Relaxed structures from a DFT study of these cases:
- a 2-atom Cu cluster on α-cristobalite SiO2(101) with 4.9 F per nm²
- a single Cu adatom on α-cristobalite SiO2(101) with 4.9 F per nm²
- a 3-atom Cu cluster on α-cristobalite SiO2(101) with 4.9 F per nm²
- a 4-atom Cu cluster on α-cristobalite SiO2(101) with 4.9 F per nm²
- a 5-atom Cu cluster on α-cristobalite SiO2(101) with 4.9 F per nm²
- a 6-atom Cu cluster on α-cristobalite SiO2(101) with 4.9 F per nm²

They can include metastable forms and reference structures, such as a clean host or a free molecule. Learned potentials proposed many of the starting structures, and made any amorphous part.

A slab (Cu3F8H8O56Si32, net moment 1 μB), relaxed in r2SCAN+rVV10 with the first 40 atoms held:
107
Lattice="12.8567 0 0 -2.0524 12.6918 0 0 0 26.7" pbc="T T F"
H 7.08 2.814 2
H 3.353 5.987 2
H -0.375 9.16 2
H 8.755 12.333 2
H 1.73 0.184 2.474
H 10.859 3.357 2.474
H 7.132 6.53 2.474
H 3.405 9.703 2.474
O 5.86 1.102 3.332
O 2.133 4.275 3.332
O 11.262 7.448 3.332
O 7.535 10.621 3.332
Si 6.589 2.542 3.355
Si 2.862 5.715 3.355
Si -0.866 8.888 3.355
Si 8.264 12.061 3.355
Si 2.254 0.294 3.843
O 9.267 0.518 3.774
Si 11.383 3.467 3.843
O 5.539 3.691 3.774
Si 7.656 6.64 3.843
O 1.812 6.864 3.774
Si 3.929 9.813 3.843
O 10.941 10.037 3.774
O 0 2.816 3.898
O 9.129 5.989 3.898
O 5.402 9.162 3.898
O 1.675 12.335 3.898
Si 5.232 0.017 4.345
O 2.383 1.84 4.29
Si 1.505 3.19 4.345
O 11.512 5.013 4.29
Si 10.634 6.363 4.345
O 7.785 8.186 4.29
Si 6.907 9.536 4.345
O 4.058 11.359 4.29
O 7.806 2.578 4.414
O 4.078 5.75 4.414
O 0.351 8.923 4.414
O 9.48 12.096 4.414
Si 9.103 1.718 4.846
Si 5.376 4.891 4.849
Si 1.65 8.065 4.845
Si 10.778 11.238 4.846
O 10.407 2.674 4.867
O 6.681 5.845 4.866
O 2.953 9.021 4.867
O -0.775 12.193 4.867
O 5.27 0.649 5.83
O 1.538 3.817 5.837
O 10.664 6.989 5.837
O 6.935 10.166 5.833
O 8.898 1.122 6.33
O 5.17 4.304 6.336
O 1.451 7.474 6.332
O 10.574 10.645 6.332
Si 4.695 0.38 7.314
O 0.21 2.107 7.303
Si 0.978 3.528 7.321
O 9.34 5.282 7.303
Si 10.082 6.715 7.315
O 5.639 8.446 7.31
Si 6.371 9.887 7.32
O 1.888 11.642 7.303
O 3.654 1.547 7.697
O -0.061 4.699 7.736
O 9.05 7.881 7.725
O 5.324 11.047 7.726
Si 9.498 1.276 7.824
Si 5.77 4.45 7.833
Si 2.064 7.648 7.821
Si -1.678 10.8 7.825
O 10.966 0.61 7.905
O 7.241 3.784 7.905
O 3.524 6.978 7.904
O -0.209 10.137 7.9
O 9.651 2.833 8.231
O 2.204 9.201 8.23
O -1.535 12.354 8.242
Si 12.476 0.994 8.308
Si 8.75 4.164 8.305
O 5.92 6.003 8.252
Si 5.036 7.344 8.326
Si 1.3 10.529 8.306
O 5.9 0.405 8.387
O 2.168 3.552 8.406
O 11.288 6.737 8.396
O 7.583 9.936 8.387
O 8.506 0.51 8.832
Si 3.491 2.719 8.805
O 4.793 3.661 8.836
Si -0.231 5.931 8.751
O 1.044 6.892 8.819
Si 8.887 9.085 8.793
O 10.192 10.024 8.834
Si 5.156 12.25 8.792
F 12.525 1.584 9.766
F 8.816 4.74 9.767
F 5.108 7.956 9.771
F 1.342 11.099 9.77
F 3.31 2.043 10.206
F -0.414 5.342 10.229
F 8.686 8.485 10.226
F 4.954 11.657 10.228
Cu 1.269 4.766 11.373
Cu 3.481 5.313 11.432
Cu 2.533 3.666 12.847

A slab (Cu3F8H8O56Si32, net moment 1 μB), relaxed in r2SCAN+rVV10 with the first 40 atoms held:
107
Lattice="12.8567 0 0 -2.0524 12.6918 0 0 0 26.7" pbc="T T F"
H 7.08 2.814 2
H 3.353 5.987 2
H -0.375 9.16 2
H 8.755 12.333 2
H 1.73 0.184 2.474
H 10.859 3.357 2.474
H 7.132 6.53 2.474
H 3.405 9.703 2.474
O 5.86 1.102 3.332
O 2.133 4.275 3.332
O 11.262 7.448 3.332
O 7.535 10.621 3.332
Si 6.589 2.542 3.355
Si 2.862 5.715 3.355
Si -0.866 8.888 3.355
Si 8.264 12.061 3.355
Si 2.254 0.294 3.843
O 9.267 0.518 3.774
Si 11.383 3.467 3.843
O 5.539 3.691 3.774
Si 7.656 6.64 3.843
O 1.812 6.864 3.774
Si 3.929 9.813 3.843
O 10.941 10.037 3.774
O 0 2.816 3.898
O 9.129 5.989 3.898
O 5.402 9.162 3.898
O 1.675 12.335 3.898
Si 5.232 0.017 4.345
O 2.383 1.84 4.29
Si 1.505 3.19 4.345
O 11.512 5.013 4.29
Si 10.634 6.363 4.345
O 7.785 8.186 4.29
Si 6.907 9.536 4.345
O 4.058 11.359 4.29
O 7.806 2.578 4.414
O 4.078 5.75 4.414
O 0.351 8.923 4.414
O 9.48 12.096 4.414
Si 9.103 1.718 4.845
Si 5.376 4.892 4.845
Si 1.649 8.065 4.846
Si 10.778 11.238 4.846
O 10.406 2.675 4.867
O 6.682 5.845 4.866
O 2.953 9.019 4.866
O -0.775 12.193 4.866
O 5.257 0.648 5.832
O 1.538 3.82 5.833
O 10.67 6.994 5.833
O 6.936 10.164 5.834
O 8.901 1.125 6.33
O 5.17 4.303 6.331
O 1.449 7.47 6.331
O 10.577 10.644 6.331
Si 4.711 0.368 7.326
O 0.25 2.1 7.308
Si 0.986 3.539 7.322
O 9.374 5.277 7.307
Si 10.116 6.718 7.319
O 5.64 8.455 7.319
Si 6.38 9.892 7.325
O 1.912 11.626 7.318
O 3.67 1.528 7.742
O -0.065 4.694 7.73
O 9.064 7.866 7.731
O 5.338 11.047 7.738
Si 9.519 1.257 7.819
Si 5.773 4.457 7.823
Si 2.059 7.621 7.822
Si -1.666 10.791 7.821
O 10.996 0.615 7.871
O 7.251 3.8 7.87
O 3.53 6.959 7.889
O -0.196 10.129 7.881
O 9.657 2.821 8.231
O 5.936 6.009 8.238
O 2.204 9.175 8.236
O -1.518 12.344 8.24
Si 12.5 0.989 8.304
Si 8.761 4.146 8.263
Si 5.035 7.341 8.312
Si 1.31 10.509 8.308
O 5.932 0.402 8.376
O 2.195 3.578 8.387
O 11.322 6.743 8.388
O 7.601 9.924 8.381
O 8.556 0.47 8.83
Si 3.502 2.731 8.808
O 4.789 3.692 8.834
Si -0.224 5.897 8.796
O 1.072 6.845 8.83
Si 8.902 9.074 8.794
O 10.207 10.012 8.83
Si 5.179 12.251 8.812
F 12.527 1.564 9.765
F 8.823 4.745 9.754
F 5.073 7.907 9.777
F 1.339 11.073 9.774
F 3.281 2.147 10.243
F -0.438 5.308 10.231
F 8.695 8.476 10.227
F 4.969 11.628 10.235
Cu 8.038 3.522 11.266
Cu 6.584 1.811 11.478
Cu 7.838 2.631 13.313

A slab (Cu3F8H8O56Si32, net moment 1 μB), relaxed in r2SCAN+rVV10 with the first 40 atoms held:
107
Lattice="12.8567 0 0 -2.0524 12.6918 0 0 0 26.7" pbc="T T F"
H 7.08 2.814 2
H 3.353 5.987 2
H -0.375 9.16 2
H 8.755 12.333 2
H 1.73 0.184 2.474
H 10.859 3.357 2.474
H 7.132 6.53 2.474
H 3.405 9.703 2.474
O 5.86 1.102 3.332
O 2.133 4.275 3.332
O 11.262 7.448 3.332
O 7.535 10.621 3.332
Si 6.589 2.542 3.355
Si 2.862 5.715 3.355
Si -0.866 8.888 3.355
Si 8.264 12.061 3.355
Si 2.254 0.294 3.843
O 9.267 0.518 3.774
Si 11.383 3.467 3.843
O 5.539 3.691 3.774
Si 7.656 6.64 3.843
O 1.812 6.864 3.774
Si 3.929 9.813 3.843
O 10.941 10.037 3.774
O 0 2.816 3.898
O 9.129 5.989 3.898
O 5.402 9.162 3.898
O 1.675 12.335 3.898
Si 5.232 0.017 4.345
O 2.383 1.84 4.29
Si 1.505 3.19 4.345
O 11.512 5.013 4.29
Si 10.634 6.363 4.345
O 7.785 8.186 4.29
Si 6.907 9.536 4.345
O 4.058 11.359 4.29
O 7.806 2.578 4.414
O 4.078 5.75 4.414
O 0.351 8.923 4.414
O 9.48 12.096 4.414
Si 9.104 1.718 4.846
Si 5.376 4.892 4.846
Si 1.649 8.064 4.845
Si 10.779 11.239 4.844
O 10.408 2.673 4.865
O 6.68 5.847 4.865
O 2.952 9.021 4.866
O -0.773 12.192 4.865
O 5.265 0.646 5.833
O 1.532 3.818 5.834
O 10.659 6.993 5.833
O 6.936 10.164 5.834
O 8.904 1.123 6.332
O 5.174 4.296 6.33
O 1.445 7.473 6.331
O 10.581 10.647 6.328
Si 4.717 0.377 7.324
O 0.241 2.106 7.32
Si 0.976 3.544 7.324
O 9.371 5.27 7.31
Si 10.107 6.709 7.323
O 5.628 8.448 7.302
Si 6.375 9.881 7.32
O 1.929 11.626 7.324
O 3.664 1.524 7.734
O -0.069 4.699 7.736
O 9.052 7.855 7.739
O 5.33 11.04 7.73
Si 9.516 1.272 7.823
Si 5.786 4.447 7.82
Si 2.054 7.602 7.824
Si -1.682 10.8 7.823
O 10.987 0.614 7.889
O 7.255 3.784 7.886
O 3.528 6.952 7.884
O -0.202 10.144 7.879
O 9.654 2.824 8.243
O 5.931 6.001 8.235
O 2.201 9.163 8.241
O -1.521 12.351 8.238
Si 12.492 0.993 8.316
Si 8.764 4.16 8.306
Si 5.035 7.333 8.301
Si 1.311 10.491 8.27
O 5.928 0.41 8.386
O 2.196 3.582 8.381
O 11.322 6.748 8.381
O 7.578 9.906 8.392
O 8.534 0.492 8.832
Si 3.498 2.733 8.796
O 4.802 3.673 8.832
Si -0.235 5.901 8.809
O 1.08 6.826 8.834
Si 8.891 9.065 8.798
O 10.179 10.02 8.806
Si 5.179 12.245 8.794
F 12.528 1.568 9.776
F 8.796 4.734 9.769
F 5.072 7.909 9.762
F 1.369 11.082 9.764
F 3.293 2.136 10.229
F -0.446 5.288 10.234
F 8.686 8.48 10.238
F 4.96 11.656 10.229
Cu -0.114 10.418 11.107
Cu -1.208 8.523 11.642
Cu 10.771 10.662 12.162

A slab (Cu3F8H8O56Si32, net moment 1 μB), relaxed in r2SCAN+rVV10 with the first 40 atoms held:
107
Lattice="12.8567 0 0 -2.0524 12.6918 0 0 0 26.7" pbc="T T F"
H 7.08 2.814 2
H 3.353 5.987 2
H -0.375 9.16 2
H 8.755 12.333 2
H 1.73 0.184 2.474
H 10.859 3.357 2.474
H 7.132 6.53 2.474
H 3.405 9.703 2.474
O 5.86 1.102 3.332
O 2.133 4.275 3.332
O 11.262 7.448 3.332
O 7.535 10.621 3.332
Si 6.589 2.542 3.355
Si 2.862 5.715 3.355
Si -0.866 8.888 3.355
Si 8.264 12.061 3.355
Si 2.254 0.294 3.843
O 9.267 0.518 3.774
Si 11.383 3.467 3.843
O 5.539 3.691 3.774
Si 7.656 6.64 3.843
O 1.812 6.864 3.774
Si 3.929 9.813 3.843
O 10.941 10.037 3.774
O 0 2.816 3.898
O 9.129 5.989 3.898
O 5.402 9.162 3.898
O 1.675 12.335 3.898
Si 5.232 0.017 4.345
O 2.383 1.84 4.29
Si 1.505 3.19 4.345
O 11.512 5.013 4.29
Si 10.634 6.363 4.345
O 7.785 8.186 4.29
Si 6.907 9.536 4.345
O 4.058 11.359 4.29
O 7.806 2.578 4.414
O 4.078 5.75 4.414
O 0.351 8.923 4.414
O 9.48 12.096 4.414
Si 9.107 1.722 4.841
Si 5.376 4.892 4.846
Si 1.649 8.064 4.845
Si 10.778 11.237 4.848
O 10.408 2.677 4.865
O 6.68 5.847 4.866
O 2.953 9.02 4.866
O -0.774 12.191 4.865
O 5.266 0.634 5.842
O 1.532 3.816 5.834
O 10.658 6.994 5.832
O 6.931 10.162 5.836
O 8.92 1.127 6.325
O 5.173 4.296 6.331
O 1.443 7.466 6.327
O 10.571 10.647 6.333
Si 4.669 0.35 7.314
O 0.232 2.097 7.308
Si 0.967 3.536 7.32
O 9.338 5.294 7.308
Si 10.091 6.724 7.319
O 5.625 8.434 7.299
Si 6.374 9.865 7.319
O 1.867 11.613 7.283
O 3.642 1.52 7.724
O -0.078 4.695 7.727
O 9.049 7.886 7.724
O 5.311 11.016 7.73
Si 9.521 1.3 7.817
Si 5.774 4.441 7.826
Si 2.042 7.616 7.822
Si -1.689 10.789 7.831
O 10.98 0.63 7.922
O 7.244 3.783 7.9
O 3.512 6.955 7.898
O -0.222 10.117 7.903
O 9.656 2.852 8.228
O 2.19 9.173 8.232
O -1.532 12.342 8.248
Si 12.496 0.993 8.327
Si 8.751 4.178 8.31
O 5.911 5.994 8.25
Si 5.022 7.33 8.306
Si 1.287 10.501 8.297
O 5.858 0.345 8.415
O 2.179 3.575 8.385
O 11.303 6.746 8.384
O 7.567 9.91 8.398
Si 5.159 12.249 8.747
O 8.48 0.53 8.778
Si 3.481 2.723 8.793
O 4.787 3.66 8.829
Si -0.248 5.898 8.792
O 1.052 6.847 8.829
Si 8.882 9.072 8.815
O 10.187 10.007 8.834
F 12.594 1.598 9.774
F 8.792 4.752 9.771
F 5.065 7.924 9.762
F 1.355 11.088 9.754
F 3.278 2.124 10.225
F -0.448 5.306 10.227
F 8.677 8.437 10.229
F 5.078 11.685 10.24
Cu 7.007 12.162 11.214
Cu 9.21 11.853 11.543
Cu 10.219 1.235 12.018

A slab (Cu3F8H8O56Si32, net moment 1 μB), relaxed in r2SCAN+rVV10 with the first 40 atoms held:
107
Lattice="12.8567 0 0 -2.0524 12.6918 0 0 0 26.7" pbc="T T F"
H 7.08 2.814 2
H 3.353 5.987 2
H -0.375 9.16 2
H 8.755 12.333 2
H 1.73 0.184 2.474
H 10.859 3.357 2.474
H 7.132 6.53 2.474
H 3.405 9.703 2.474
O 5.86 1.102 3.332
O 2.133 4.275 3.332
O 11.262 7.448 3.332
O 7.535 10.621 3.332
Si 6.589 2.542 3.355
Si 2.862 5.715 3.355
Si -0.866 8.888 3.355
Si 8.264 12.061 3.355
Si 2.254 0.294 3.843
O 9.267 0.518 3.774
Si 11.383 3.467 3.843
O 5.539 3.691 3.774
Si 7.656 6.64 3.843
O 1.812 6.864 3.774
Si 3.929 9.813 3.843
O 10.941 10.037 3.774
O 0 2.816 3.898
O 9.129 5.989 3.898
O 5.402 9.162 3.898
O 1.675 12.335 3.898
Si 5.232 0.017 4.345
O 2.383 1.84 4.29
Si 1.505 3.19 4.345
O 11.512 5.013 4.29
Si 10.634 6.363 4.345
O 7.785 8.186 4.29
Si 6.907 9.536 4.345
O 4.058 11.359 4.29
O 7.806 2.578 4.414
O 4.078 5.75 4.414
O 0.351 8.923 4.414
O 9.48 12.096 4.414
Si 9.102 1.718 4.845
Si 5.376 4.892 4.847
Si 1.649 8.065 4.846
Si 10.779 11.237 4.848
O 10.407 2.671 4.868
O 6.68 5.847 4.865
O 2.953 9.021 4.865
O -0.773 12.192 4.864
O 5.26 0.654 5.829
O 1.546 3.836 5.825
O 10.662 6.994 5.832
O 6.946 10.165 5.832
O 8.894 1.126 6.338
O 5.177 4.298 6.333
O 1.449 7.472 6.331
O 10.579 10.651 6.335
Si 4.725 0.384 7.325
O 0.277 2.093 7.271
Si 0.991 3.542 7.311
O 9.36 5.29 7.317
Si 10.108 6.724 7.324
O 5.649 8.459 7.328
Si 6.406 9.883 7.324
O 1.967 11.627 7.35
O 3.677 1.528 7.75
O -0.067 4.684 7.73
O 9.068 7.881 7.738
O 5.36 11.052 7.722
Si 9.55 1.303 7.802
Si 5.786 4.454 7.824
Si 2.061 7.615 7.821
Si -1.655 10.795 7.822
O 11.015 0.65 7.857
O 7.254 3.789 7.895
O 3.535 6.959 7.88
O -0.175 10.151 7.864
O 9.653 2.846 8.235
O 5.936 6.008 8.236
O 2.21 9.167 8.245
O -1.512 12.348 8.243
Si 12.529 1.005 8.298
Si 8.757 4.182 8.316
Si 5.038 7.338 8.311
Si 1.325 10.507 8.317
O 5.974 0.454 8.354
O 2.201 3.586 8.377
O 11.33 6.747 8.378
O 7.617 9.938 8.383
O 8.583 0.481 8.849
Si 3.502 2.741 8.805
O 4.802 3.686 8.839
Si -0.227 5.893 8.792
O 1.079 6.832 8.826
Si 8.918 9.085 8.813
O 10.241 9.995 8.829
Si 5.18 12.249 8.774
F -0.254 1.639 9.731
F 8.796 4.746 9.779
F 5.064 7.902 9.777
F 1.348 11.063 9.786
F 3.291 2.157 10.241
F -0.434 5.307 10.228
F 8.698 8.472 10.235
F 4.97 11.688 10.221
Cu 9.621 0.292 10.603
Cu 9.177 11.876 11.742
Cu 10.433 1.283 12.452

A slab (Cu3F8H8O56Si32, net moment 1 μB), relaxed in r2SCAN+rVV10 with the first 40 atoms held:
107
Lattice="12.8567 0 0 -2.0524 12.6918 0 0 0 26.7" pbc="T T F"
H 7.08 2.814 2
H 3.353 5.987 2
H -0.375 9.16 2
H 8.755 12.333 2
H 1.73 0.184 2.474
H 10.859 3.357 2.474
H 7.132 6.53 2.474
H 3.405 9.703 2.474
O 5.86 1.102 3.332
O 2.133 4.275 3.332
O 11.262 7.448 3.332
O 7.535 10.621 3.332
Si 6.589 2.542 3.355
Si 2.862 5.715 3.355
Si -0.866 8.888 3.355
Si 8.264 12.061 3.355
Si 2.254 0.294 3.843
O 9.267 0.518 3.774
Si 11.383 3.467 3.843
O 5.539 3.691 3.774
Si 7.656 6.64 3.843
O 1.812 6.864 3.774
Si 3.929 9.813 3.843
O 10.941 10.037 3.774
O 0 2.816 3.898
O 9.129 5.989 3.898
O 5.402 9.162 3.898
O 1.675 12.335 3.898
Si 5.232 0.017 4.345
O 2.383 1.84 4.29
Si 1.505 3.19 4.345
O 11.512 5.013 4.29
Si 10.634 6.363 4.345
O 7.785 8.186 4.29
Si 6.907 9.536 4.345
O 4.058 11.359 4.29
O 7.806 2.578 4.414
O 4.078 5.75 4.414
O 0.351 8.923 4.414
O 9.48 12.096 4.414
Si 9.104 1.718 4.846
Si 5.376 4.892 4.844
Si 1.649 8.065 4.848
Si 10.778 11.238 4.846
O 10.408 2.673 4.865
O 6.681 5.844 4.867
O 2.952 9.021 4.863
O -0.775 12.193 4.864
O 5.275 0.643 5.833
O 1.529 3.823 5.832
O 10.662 6.993 5.832
O 6.944 10.183 5.825
O 8.896 1.129 6.331
O 5.175 4.295 6.336
O 1.455 7.475 6.335
O 10.576 10.647 6.331
Si 4.71 0.392 7.32
O 0.217 2.137 7.332
Si 0.961 3.57 7.319
O 9.348 5.303 7.323
Si 10.099 6.735 7.322
O 5.611 8.483 7.269
Si 6.369 9.909 7.307
O 1.874 11.674 7.337
O 3.699 1.597 7.688
O -0.065 4.741 7.726
O 9.059 7.901 7.716
O 5.332 11.077 7.712
Si 9.502 1.29 7.822
Si 5.801 4.498 7.809
Si 2.05 7.651 7.832
Si -1.684 10.812 7.825
O 10.971 0.628 7.894
O 7.249 3.813 7.922
O 3.521 6.994 7.916
O -0.215 10.151 7.908
O 9.65 2.846 8.227
O 5.93 6.053 8.199
O 2.197 9.213 8.219
O -1.532 12.371 8.225
Si 12.477 1.008 8.314
Si 8.768 4.184 8.325
Si 5.03 7.388 8.303
Si 1.292 10.536 8.32
O 5.911 0.425 8.394
O 2.182 3.604 8.379
O 11.305 6.773 8.391
O 7.57 9.933 8.383
O 8.515 0.525 8.837
Si 3.478 2.755 8.78
Si -0.238 5.937 8.803
O 1.047 6.898 8.837
Si 8.883 9.095 8.791
O 10.175 10.054 8.833
Si 5.169 12.265 8.795
O 4.789 3.735 8.855
F 5.137 8.013 9.737
F 12.519 1.562 9.783
F 8.832 4.744 9.788
F 1.337 11.09 9.788
F 3.312 2.124 10.202
F -0.448 5.33 10.229
F 8.684 8.496 10.222
F 4.964 11.66 10.223
Cu 4.834 4.68 10.662
Cu 3.47 6.019 11.888
Cu 5.728 5.669 12.459

A slab (Cu3F8H8O56Si32, net moment 1 μB), relaxed in PBEsol with the first 40 atoms held:
107
Lattice="12.8567 0 0 -2.0524 12.6918 0 0 0 26.7" pbc="T T F"
H 7.08 2.814 2
H 3.353 5.987 2
H -0.375 9.16 2
H 8.755 12.333 2
H 1.73 0.184 2.474
H 10.859 3.357 2.474
H 7.132 6.53 2.474
H 3.405 9.703 2.474
O 5.86 1.102 3.332
O 2.133 4.275 3.332
O 11.262 7.448 3.332
O 7.535 10.621 3.332
Si 6.589 2.542 3.355
Si 2.862 5.715 3.355
Si -0.866 8.888 3.355
Si 8.264 12.061 3.355
Si 2.254 0.294 3.843
O 9.267 0.518 3.774
Si 11.383 3.467 3.843
O 5.539 3.691 3.774
Si 7.656 6.64 3.843
O 1.812 6.864 3.774
Si 3.929 9.813 3.843
O 10.941 10.037 3.774
O 0 2.816 3.898
O 9.129 5.989 3.898
O 5.402 9.162 3.898
O 1.675 12.335 3.898
Si 5.232 0.017 4.345
O 2.383 1.84 4.29
Si 1.505 3.19 4.345
O 11.512 5.013 4.29
Si 10.634 6.363 4.345
O 7.785 8.186 4.29
Si 6.907 9.536 4.345
O 4.058 11.359 4.29
O 7.806 2.578 4.414
O 4.078 5.75 4.414
O 0.351 8.923 4.414
O 9.48 12.096 4.414
Si 9.107 1.718 4.859
O 10.414 2.674 4.882
Si 5.379 4.891 4.859
O 6.686 5.848 4.882
Si 1.652 8.063 4.858
O 2.958 9.024 4.883
Si 10.782 11.238 4.858
O -0.766 12.194 4.882
O 5.262 0.635 5.848
O 1.535 3.815 5.845
O 10.662 6.987 5.845
O 6.938 10.162 5.845
O 8.902 1.13 6.355
O 5.176 4.301 6.354
O 1.446 7.479 6.355
O 10.583 10.653 6.355
Si 0.983 3.555 7.347
Si 10.116 6.719 7.348
O 5.627 8.458 7.346
Si 6.383 9.891 7.343
Si 4.722 0.385 7.352
O 0.243 2.113 7.363
O 9.366 5.282 7.357
O 1.921 11.635 7.387
O 5.333 11.058 7.748
O 3.669 1.544 7.757
O -0.067 4.716 7.751
O 9.065 7.884 7.752
O 10.99 0.607 7.918
Si 9.52 1.283 7.851
O 7.259 3.776 7.923
Si 5.793 4.458 7.851
O 3.535 6.943 7.919
Si 2.061 7.609 7.854
O -0.203 10.134 7.929
Si -1.68 10.811 7.86
O 9.674 2.836 8.286
O 5.955 6.013 8.277
O 2.22 9.17 8.285
Si 1.309 10.491 8.336
O -1.504 12.363 8.287
O 5.936 0.436 8.419
Si 12.492 1.002 8.365
O 2.202 3.609 8.414
Si 8.765 4.168 8.361
O 11.331 6.773 8.416
Si 5.04 7.34 8.354
O 7.588 9.935 8.421
Si 3.504 2.75 8.831
Si -0.229 5.909 8.845
Si 8.897 9.078 8.836
Si 5.186 12.257 8.829
O 8.545 0.507 8.881
O 4.811 3.694 8.882
O 1.092 6.835 8.883
O 10.187 10.045 8.873
F 12.515 1.563 9.84
F 8.789 4.725 9.838
F 5.066 7.905 9.828
F 1.361 11.065 9.849
F 3.292 2.15 10.271
F -0.446 5.28 10.272
F 8.677 8.485 10.276
F 4.958 11.662 10.269
Cu 0.004 10.273 11.234
Cu -0.977 8.343 11.868
Cu 11.073 10.452 12.597

A slab (Cu3F8H8O56Si32, net moment 1 μB), relaxed in rev-vdW-DF2 with the first 40 atoms held:
107
Lattice="12.8567 0 0 -2.0524 12.6918 0 0 0 26.7" pbc="T T F"
H 7.08 2.814 2
H 3.353 5.987 2
H -0.375 9.16 2
H 8.755 12.333 2
H 1.73 0.184 2.474
H 10.859 3.357 2.474
H 7.132 6.53 2.474
H 3.405 9.703 2.474
O 5.86 1.102 3.332
O 2.133 4.275 3.332
O 11.262 7.448 3.332
O 7.535 10.621 3.332
Si 6.589 2.542 3.355
Si 2.862 5.715 3.355
Si -0.866 8.888 3.355
Si 8.264 12.061 3.355
Si 2.254 0.294 3.843
O 9.267 0.518 3.774
Si 11.383 3.467 3.843
O 5.539 3.691 3.774
Si 7.656 6.64 3.843
O 1.812 6.864 3.774
Si 3.929 9.813 3.843
O 10.941 10.037 3.774
O 0 2.816 3.898
O 9.129 5.989 3.898
O 5.402 9.162 3.898
O 1.675 12.335 3.898
Si 5.232 0.017 4.345
O 2.383 1.84 4.29
Si 1.505 3.19 4.345
O 11.512 5.013 4.29
Si 10.634 6.363 4.345
O 7.785 8.186 4.29
Si 6.907 9.536 4.345
O 4.058 11.359 4.29
O 7.806 2.578 4.414
O 4.078 5.75 4.414
O 0.351 8.923 4.414
O 9.48 12.096 4.414
Si 9.105 1.715 4.866
O 10.416 2.674 4.892
Si 5.377 4.888 4.865
O 6.688 5.848 4.892
Si 1.65 8.06 4.864
O 2.959 9.022 4.893
Si 10.78 11.235 4.864
O -0.765 12.193 4.892
O 5.266 0.654 5.844
O 1.534 3.824 5.845
O 10.662 6.998 5.845
O 6.936 10.172 5.845
O 8.893 1.111 6.358
O 5.165 4.284 6.357
O 1.434 7.46 6.357
O 10.571 10.633 6.355
Si 4.7 0.381 7.338
O 0.229 2.097 7.335
Si 0.962 3.549 7.34
O 9.359 5.264 7.329
Si 10.096 6.715 7.341
O 5.62 8.44 7.32
Si 6.363 9.887 7.337
O 1.91 11.618 7.329
O 3.63 1.53 7.744
O -0.1 4.707 7.742
O 9.026 7.868 7.745
O 5.298 11.047 7.74
O 10.985 0.574 7.924
Si 9.514 1.258 7.858
O 7.256 3.746 7.922
Si 5.786 4.432 7.856
O 3.529 6.914 7.918
Si 2.055 7.589 7.858
O -0.203 10.104 7.926
Si -1.683 10.784 7.861
O 9.681 2.817 8.283
Si 8.767 4.151 8.347
O 5.958 5.993 8.276
Si 5.039 7.323 8.341
O 2.227 9.158 8.277
Si 1.315 10.484 8.31
O -1.497 12.343 8.281
O 5.902 0.426 8.427
Si 12.494 0.983 8.354
O 2.173 3.601 8.423
O 11.303 6.772 8.424
O 7.563 9.934 8.428
Si 3.476 2.731 8.833
Si -0.255 5.898 8.845
Si 8.871 9.066 8.836
Si 5.154 12.243 8.833
O 8.522 0.489 8.883
O 4.793 3.668 8.883
O 1.072 6.826 8.886
O 10.177 10.017 8.87
F 12.527 1.567 9.825
F 8.798 4.734 9.82
F 5.071 7.91 9.813
F 1.382 11.092 9.81
F 3.263 2.113 10.272
F -0.473 5.264 10.274
F 8.649 8.459 10.277
F 4.927 11.634 10.273
Cu -0.048 10.429 11.295
Cu -1.062 8.477 11.924
Cu 10.868 10.662 12.466
